Relaxed structures from a DFT study of atomic Cl adsorbed on Si-terminated tetragonal MoSi2(112) precovered with 7.3 Si per nm²

They can include metastable forms and reference structures, such as a clean host or a free molecule. Learned potentials proposed many of the starting structures, and made any amorphous part.

A slab (ClMo24Si69), relaxed in rev-vdW-DF2 with the first 48 atoms held:
94
Lattice="12.8556 0 0 -3.222 9.6417 0 0 0 25" pbc="T T F"
Si 3.178 3.18 6
Si 9.606 3.18 6
Si -0.039 6.394 6
Si 6.389 6.394 6
Si 3.172 9.608 6
Si 9.6 9.608 6
Si 5.609 2.397 6.673
Si 12.036 2.397 6.673
Si 2.392 5.611 6.673
Si 8.82 5.611 6.673
Si -0.825 8.825 6.673
Si 5.603 8.825 6.673
Mo 1.581 1.583 7.321
Mo 8.009 1.583 7.321
Mo 4.793 4.797 7.321
Mo 11.22 4.797 7.321
Mo 1.576 8.011 7.321
Mo 8.004 8.011 7.321
Si 3.982 0.769 7.968
Si 10.41 0.769 7.968
Si 0.765 3.983 7.968
Si 7.193 3.983 7.968
Si 3.977 7.197 7.968
Si 10.404 7.197 7.968
Si 3.196 3.199 8.641
Si 9.624 3.199 8.641
Si -0.02 6.413 8.641
Si 6.407 6.413 8.641
Si 3.191 9.627 8.641
Si 9.619 9.627 8.641
Mo 5.597 2.385 9.289
Mo 12.024 2.385 9.289
Mo 2.38 5.599 9.289
Mo 8.808 5.599 9.289
Mo -0.836 8.813 9.289
Mo 5.591 8.813 9.289
Si 1.57 1.571 9.937
Si 7.997 1.571 9.937
Si 4.781 4.785 9.937
Si 11.209 4.785 9.937
Si 1.564 7.999 9.937
Si 7.992 7.999 9.937
Si 4 0.787 10.609
Si 10.428 0.787 10.609
Si 0.784 4.001 10.609
Si 7.212 4.001 10.609
Si 3.995 7.215 10.609
Si 10.423 7.215 10.609
Mo 3.179 3.192 11.275
Mo 9.608 3.178 11.27
Mo -0.035 6.399 11.328
Mo 6.395 6.402 11.289
Mo 3.184 9.618 11.275
Mo 9.603 9.613 11.288
Si 2.37 5.609 11.931
Si 8.809 5.565 11.922
Si 5.584 8.83 11.896
Si 5.602 2.399 11.962
Si 12.031 2.369 11.957
Si -0.827 8.806 12.019
Si 8.014 1.56 12.516
Si 4.777 4.817 12.504
Si 11.222 4.805 12.541
Si 8.017 8.015 12.461
Si 1.618 1.555 12.579
Si 1.579 8.054 12.676
Mo 10.425 0.747 13.214
Mo 4.074 0.881 13.221
Mo 10.333 7.201 13.225
Mo 4.023 7.256 13.195
Mo 0.812 3.996 13.283
Mo 7.224 4.016 13.286
Si 3.193 3.244 13.793
Si 9.658 3.168 13.78
Si 6.373 6.395 13.814
Si -3.209 9.623 13.827
Si 3.145 9.602 13.847
Si 0.045 6.457 13.887
Si 5.615 8.689 14.539
Si 2.324 5.749 14.552
Si 8.709 5.685 14.593
Si -1.241 4.164 14.927
Si 1.034 1.865 15.048
Si 7.71 1.87 14.954
Si 5.432 2.29 14.972
Si 4.946 4.582 15.017
Si 8.045 8.012 15.025
Si -1.195 7.972 15.219
Si 11.497 1.826 15.316
Si 2.935 0.49 15.445
Si 10.558 6.039 15.957
Si 3.947 6.554 16.012
Si 9.482 0.68 16.079
Cl 3.811 0.725 17.358

A slab (ClMo24Si69), relaxed in rev-vdW-DF2 with the first 48 atoms held:
94
Lattice="12.8556 0 0 -3.222 9.6417 0 0 0 25" pbc="T T F"
Si 3.178 3.18 6
Si 9.606 3.18 6
Si -0.039 6.394 6
Si 6.389 6.394 6
Si 3.172 9.608 6
Si 9.6 9.608 6
Si 5.609 2.397 6.673
Si 12.036 2.397 6.673
Si 2.392 5.611 6.673
Si 8.82 5.611 6.673
Si -0.825 8.825 6.673
Si 5.603 8.825 6.673
Mo 1.581 1.583 7.321
Mo 8.009 1.583 7.321
Mo 4.793 4.797 7.321
Mo 11.22 4.797 7.321
Mo 1.576 8.011 7.321
Mo 8.004 8.011 7.321
Si 3.982 0.769 7.968
Si 10.41 0.769 7.968
Si 0.765 3.983 7.968
Si 7.193 3.983 7.968
Si 3.977 7.197 7.968
Si 10.404 7.197 7.968
Si 3.196 3.199 8.641
Si 9.624 3.199 8.641
Si -0.02 6.413 8.641
Si 6.407 6.413 8.641
Si 3.191 9.627 8.641
Si 9.619 9.627 8.641
Mo 5.597 2.385 9.289
Mo 12.024 2.385 9.289
Mo 2.38 5.599 9.289
Mo 8.808 5.599 9.289
Mo -0.836 8.813 9.289
Mo 5.591 8.813 9.289
Si 1.57 1.571 9.937
Si 7.997 1.571 9.937
Si 4.781 4.785 9.937
Si 11.209 4.785 9.937
Si 1.564 7.999 9.937
Si 7.992 7.999 9.937
Si 4 0.787 10.609
Si 10.428 0.787 10.609
Si 0.784 4.001 10.609
Si 7.212 4.001 10.609
Si 3.995 7.215 10.609
Si 10.423 7.215 10.609
Mo 3.185 3.182 11.26
Mo 9.601 3.177 11.289
Mo -0.026 6.395 11.316
Mo 6.393 6.403 11.287
Mo 3.172 9.624 11.28
Mo 9.604 9.618 11.281
Si 2.378 5.578 11.891
Si -0.834 8.831 11.878
Si 5.613 2.384 11.953
Si 12.014 2.374 11.986
Si 8.814 5.599 11.958
Si 5.576 8.83 11.978
Si 1.599 1.57 12.501
Si 4.769 4.817 12.541
Si 11.212 4.806 12.507
Si 8.028 8.021 12.534
Si 8.011 1.541 12.616
Si 1.579 8.024 12.621
Mo 3.995 0.793 13.191
Mo 3.951 7.228 13.185
Mo -2.388 7.259 13.172
Mo 10.503 0.811 13.284
Mo 0.806 3.967 13.268
Mo 7.229 4.069 13.308
Si 3.221 3.227 13.774
Si 9.612 3.219 13.816
Si 6.382 6.482 13.779
Si 3.152 9.606 13.839
Si -0.081 6.334 13.902
Si -3.175 9.587 13.851
Si 2.214 5.859 14.449
Si -0.567 8.621 14.426
Si 8.766 5.855 14.645
Si 1.37 1.79 14.954
Si 7.313 2.032 14.999
Si 11.955 2.214 14.974
Si 5.098 4.31 14.97
Si -1.428 4.462 15.007
Si 7.765 8.11 15.055
Si 5.197 8.111 15.216
Si 4.981 1.915 15.299
Si 9.164 0.698 15.476
Si 3.956 6.197 15.969
Si 10.581 6.502 15.972
Si 3.114 0.596 16.079
Cl 10.01 1.028 17.39

A slab (ClMo24Si69), relaxed in rev-vdW-DF2 with the first 48 atoms held:
94
Lattice="12.8556 0 0 -3.222 9.6417 0 0 0 25" pbc="T T F"
Si 3.178 3.18 6
Si 9.606 3.18 6
Si -0.039 6.394 6
Si 6.389 6.394 6
Si 3.172 9.608 6
Si 9.6 9.608 6
Si 5.609 2.397 6.673
Si 12.036 2.397 6.673
Si 2.392 5.611 6.673
Si 8.82 5.611 6.673
Si -0.825 8.825 6.673
Si 5.603 8.825 6.673
Mo 1.581 1.583 7.321
Mo 8.009 1.583 7.321
Mo 4.793 4.797 7.321
Mo 11.22 4.797 7.321
Mo 1.576 8.011 7.321
Mo 8.004 8.011 7.321
Si 3.982 0.769 7.968
Si 10.41 0.769 7.968
Si 0.765 3.983 7.968
Si 7.193 3.983 7.968
Si 3.977 7.197 7.968
Si 10.404 7.197 7.968
Si 3.196 3.199 8.641
Si 9.624 3.199 8.641
Si -0.02 6.413 8.641
Si 6.407 6.413 8.641
Si 3.191 9.627 8.641
Si 9.619 9.627 8.641
Mo 5.597 2.385 9.289
Mo 12.024 2.385 9.289
Mo 2.38 5.599 9.289
Mo 8.808 5.599 9.289
Mo -0.836 8.813 9.289
Mo 5.591 8.813 9.289
Si 1.57 1.571 9.937
Si 7.997 1.571 9.937
Si 4.781 4.785 9.937
Si 11.209 4.785 9.937
Si 1.564 7.999 9.937
Si 7.992 7.999 9.937
Si 4 0.787 10.609
Si 10.428 0.787 10.609
Si 0.784 4.001 10.609
Si 7.212 4.001 10.609
Si 3.995 7.215 10.609
Si 10.423 7.215 10.609
Mo 3.189 3.191 11.277
Mo 9.599 3.188 11.255
Mo -0.026 6.398 11.334
Mo 6.395 6.402 11.306
Mo 3.173 9.614 11.276
Mo 9.605 9.618 11.272
Si 12.03 2.385 11.935
Si 2.382 5.584 11.94
Si -0.848 8.82 11.891
Si 5.585 8.843 11.904
Si 5.6 2.379 11.955
Si 8.815 5.581 11.955
Si 1.585 1.561 12.544
Si 11.215 4.787 12.531
Si 8.02 8.039 12.491
Si 7.994 1.552 12.556
Si 4.784 4.807 12.579
Si 1.595 8.012 12.647
Mo 3.992 0.779 13.199
Mo 10.428 0.815 13.172
Mo 0.831 3.971 13.244
Mo 10.39 7.257 13.228
Mo 7.255 4.008 13.302
Mo 4.051 7.264 13.264
Si 3.222 3.196 13.798
Si 9.653 3.172 13.778
Si 6.459 6.38 13.827
Si 3.151 9.604 13.848
Si -0.104 6.361 13.931
Si 9.592 9.637 13.86
Si -0.631 8.672 14.445
Si 2.148 5.804 14.511
Si 5.823 8.712 14.514
Si 8.876 5.604 14.687
Si -1.282 4.2 14.944
Si 1.096 1.903 14.985
Si 7.442 1.94 14.972
Si 5.202 4.111 14.994
Si 8.156 7.873 15.104
Si 11.528 1.856 15.323
Si 5.041 1.778 15.361
Si 4.119 6.102 15.582
Si 9.397 0.875 15.897
Si -2.078 6.286 15.927
Si 2.971 0.727 15.986
Cl 4.388 7.02 17.432
